Relaxed structures: Immm Rb2PtS2(011) on P63mc ZnO(10-10)

3 cells of Rb2PtS2(011) on 4 of ZnO(10-10), with [11-1] along [1-210]; the film is strained by +1.6% and −0.6% in the plane and −0.2% along its normal. The learned potential PET-MAD placed the film on the substrate, for up to three pairs of terminations. DFT then relaxed up to 6 Å on each side of the interface, with the rest of the substrate held and the rest of the film rigid, and the same atoms of each slab alone.

The interface (64 O, 12 Pt, 24 Rb, 24 S and 64 Zn atoms), relaxed in r2SCAN+rVV10:
188
Lattice="-6.4641 0 0 -3.232 -10.4037 0 0 0 57.6" pbc="T T F"
O -8.083 -7.187 7.05
O -4.851 -7.187 7.05
O -4.851 -1.985 7.05
O -1.619 -1.985 7.05
Zn -8.087 -5.376 7.374
Zn -4.855 -5.376 7.374
Zn -4.855 -0.174 7.374
Zn -1.623 -0.174 7.374
Zn -6.467 -7.796 7.852
Zn -3.235 -7.796 7.852
Zn -6.467 -2.594 7.852
Zn -3.235 -2.594 7.852
O -6.471 -9.76 7.979
O -3.239 -9.76 7.979
O -6.471 -4.558 7.979
O -3.239 -4.558 7.979
O -6.465 -7.169 9.809
O -3.233 -7.169 9.809
O -6.465 -1.967 9.809
O -3.233 -1.967 9.809
Zn -6.465 -5.21 9.881
Zn -3.233 -5.21 9.881
Zn -6.465 -0.008 9.881
Zn -3.233 -0.008 9.881
Zn -8.081 -7.779 10.726
Zn -4.849 -7.779 10.726
Zn -4.849 -2.577 10.726
Zn -1.617 -2.577 10.726
O -8.081 -9.759 10.758
O -4.849 -9.759 10.758
O -4.849 -4.558 10.758
O -1.617 -4.558 10.758
Zn -8.08 -10.402 12.612
Zn -4.848 -10.402 12.612
O -8.08 -7.175 12.612
O -4.848 -7.175 12.612
Zn -4.848 -5.2 12.612
Zn -1.616 -5.2 12.612
O -4.848 -1.974 12.612
O -1.616 -1.974 12.612
O -6.464 -9.776 13.545
O -3.232 -9.776 13.545
Zn -6.464 -7.801 13.545
Zn -3.232 -7.801 13.545
O -6.464 -4.574 13.545
O -3.232 -4.574 13.545
Zn -6.464 -2.599 13.545
Zn -3.232 -2.599 13.545
Zn -6.464 -10.402 15.411
Zn -3.232 -10.402 15.411
O -6.464 -7.175 15.411
O -3.232 -7.175 15.411
Zn -6.464 -5.2 15.411
Zn -3.232 -5.2 15.411
O -6.464 -1.974 15.411
O -3.232 -1.974 15.411
O -8.08 -9.776 16.344
O -4.848 -9.776 16.344
Zn -8.08 -7.801 16.344
Zn -4.848 -7.801 16.344
O -4.848 -4.574 16.344
O -1.616 -4.574 16.344
Zn -4.848 -2.599 16.344
Zn -1.616 -2.599 16.344
Zn -8.08 -10.402 18.21
Zn -4.848 -10.402 18.21
O -8.08 -7.175 18.21
O -4.848 -7.175 18.21
Zn -4.848 -5.2 18.21
Zn -1.616 -5.2 18.21
O -4.848 -1.974 18.21
O -1.616 -1.974 18.21
O -6.464 -9.776 19.143
O -3.232 -9.776 19.143
Zn -6.464 -7.801 19.143
Zn -3.232 -7.801 19.143
O -6.464 -4.574 19.143
O -3.232 -4.574 19.143
Zn -6.464 -2.599 19.143
Zn -3.232 -2.599 19.143
Zn -6.464 -10.402 21.009
Zn -3.232 -10.402 21.009
O -6.464 -7.175 21.009
O -3.232 -7.175 21.009
Zn -6.464 -5.2 21.009
Zn -3.232 -5.2 21.009
O -6.464 -1.974 21.009
O -3.232 -1.974 21.009
O -8.08 -9.776 21.942
O -4.848 -9.776 21.942
Zn -8.08 -7.801 21.942
Zn -4.848 -7.801 21.942
O -4.848 -4.574 21.942
O -1.616 -4.574 21.942
Zn -4.848 -2.599 21.942
Zn -1.616 -2.599 21.942
Zn -8.084 -10.361 23.816
O -8.078 -7.165 23.805
O -4.821 -7.195 23.844
Zn -8.043 -5.187 23.811
Zn -4.871 -5.222 23.808
O -1.615 -1.989 23.831
O -4.854 -1.933 23.77
Zn -1.635 0 23.809
O -6.468 -9.771 24.739
O -3.253 -9.76 24.7
Zn -6.482 -7.804 24.717
O -3.228 -4.573 24.664
Zn -6.406 -2.65 24.668
Zn -3.292 -2.604 24.68
Zn -3.178 -7.804 24.769
O -6.454 -4.605 24.784
Zn -3.245 -5.21 26.524
O -6.471 -7.162 26.614
O -6.409 -2.015 26.564
O -3.293 -1.998 26.59
Zn -0.02 -0.052 26.566
O -3.13 -7.204 26.737
Zn -3.302 -0.03 26.657
Zn -6.409 -5.18 26.807
Zn -1.616 -2.837 26.819
Zn -4.836 -7.995 27.062
O -8.159 -9.854 27.446
O -4.873 -9.829 27.44
O -1.661 -4.58 27.47
O -4.755 -4.521 27.477
Zn -7.919 -7.995 27.653
Zn -4.863 -2.615 27.69
Rb -3.249 -5.705 29.601
Rb -1.875 -2.405 29.747
Rb -3.919 -9.457 29.88
S -5.126 -1.647 29.917
S -7.383 -8.271 30.055
S -6.444 -4.905 30.325
Pt -7.082 -10.402 31.18
Pt -4.949 -3.469 31.425
Pt -6.059 -6.901 31.451
S -3.513 -1.908 32.533
S -5.799 -8.994 32.579
S -4.704 -5.436 32.739
Rb -2.501 -7.958 33.132
Rb -1.471 -4.504 33.218
Rb -6.717 -1.072 33.192
Rb -5.427 -7.12 35.402
Rb -4.35 -3.652 35.402
Rb -3.273 -0.184 35.402
S -3.279 -9.639 35.968
S -2.202 -6.171 35.968
S -1.125 -2.704 35.968
Pt -8.325 -8.175 37.194
Pt -7.248 -4.707 37.194
Pt -6.171 -1.239 37.194
S -7.987 -10.177 38.417
S -6.91 -6.709 38.417
S -5.833 -3.241 38.417
Rb -4.761 -9.227 38.984
Rb -3.684 -5.759 38.984
Rb -2.606 -2.291 38.984
Rb -7.686 -8.351 41.221
Rb -6.609 -4.883 41.221
Rb -5.531 -1.415 41.221
S -4.46 -7.402 41.787
S -3.383 -3.934 41.787
S -2.306 -0.466 41.787
Pt -4.12 -9.405 43.013
Pt -3.043 -5.937 43.013
Pt -1.965 -2.47 43.013
S -2.704 -7.939 44.236
S -1.627 -4.472 44.236
S -0.55 -1.004 44.236
Rb -5.942 -6.989 44.803
Rb -4.865 -3.522 44.803
Rb -3.788 -0.054 44.803
Rb -3.499 -9.6 46.996
Rb -2.422 -6.133 46.996
Rb -1.345 -2.665 46.996
S -6.738 -8.656 47.614
S -5.66 -5.188 47.614
S -4.583 -1.72 47.614
Pt -5.285 -7.207 48.818
Pt -4.208 -3.739 48.818
Pt -3.131 -0.271 48.818
S -4.95 -9.208 50.041
S -3.873 -5.74 50.041
S -2.795 -2.272 50.041
Rb -8.248 -8.268 50.536
Rb -7.171 -4.8 50.536
Rb -6.093 -1.332 50.536

The strained slab of Immm Rb2PtS2(011) alone (12 Pt, 24 Rb and 24 S atoms), relaxed in r2SCAN+rVV10:
60
Lattice="-6.4641 0 0 -3.232 -10.4037 0 0 0 34.56" pbc="T T F"
Rb -4.224 -9.309 6.885
Rb -3.144 -5.84 6.885
Rb -2.065 -2.373 6.888
S -7.511 -8.368 7.325
S -6.433 -4.899 7.324
S -5.356 -1.431 7.324
Pt -7.176 -10.371 8.557
Pt -6.098 -6.902 8.557
Pt -5.021 -3.434 8.557
S -5.739 -8.914 9.777
S -4.661 -5.447 9.777
S -3.584 -1.979 9.778
Rb -2.496 -7.978 10.378
Rb -1.417 -4.511 10.379
Rb -0.339 -1.041 10.378
Rb -5.436 -7.117 12.581
Rb -4.358 -3.649 12.581
Rb -3.281 -0.181 12.581
S -3.287 -9.636 13.146
S -2.21 -6.168 13.146
S -1.133 -2.7 13.146
Pt -8.334 -8.171 14.372
Pt -7.256 -4.703 14.372
Pt -6.179 -1.235 14.372
S -7.996 -10.173 15.596
S -6.918 -6.705 15.596
S -5.841 -3.237 15.596
Rb -4.769 -9.223 16.163
Rb -3.692 -5.755 16.163
Rb -2.615 -2.287 16.163
Rb -7.694 -8.347 18.4
Rb -6.617 -4.879 18.4
Rb -5.54 -1.412 18.4
S -4.469 -7.398 18.965
S -3.391 -3.93 18.965
S -2.314 -0.463 18.965
Pt -4.128 -9.402 20.192
Pt -3.051 -5.934 20.192
Pt -1.974 -2.466 20.192
S -2.713 -7.936 21.415
S -1.635 -4.468 21.415
S -0.558 -1 21.415
Rb -5.95 -6.986 21.982
Rb -4.873 -3.518 21.982
Rb -3.796 -0.05 21.982
Rb -3.507 -9.597 24.175
Rb -2.43 -6.129 24.175
Rb -1.353 -2.661 24.175
S -6.746 -8.653 24.793
S -5.669 -5.185 24.793
S -4.591 -1.717 24.793
Pt -5.294 -7.203 25.996
Pt -4.216 -3.735 25.996
Pt -3.139 -0.267 25.996
S -4.958 -9.204 27.22
S -3.881 -5.737 27.22
S -2.803 -2.269 27.22
Rb -8.256 -8.264 27.715
Rb -7.179 -4.796 27.715
Rb -6.102 -1.328 27.715
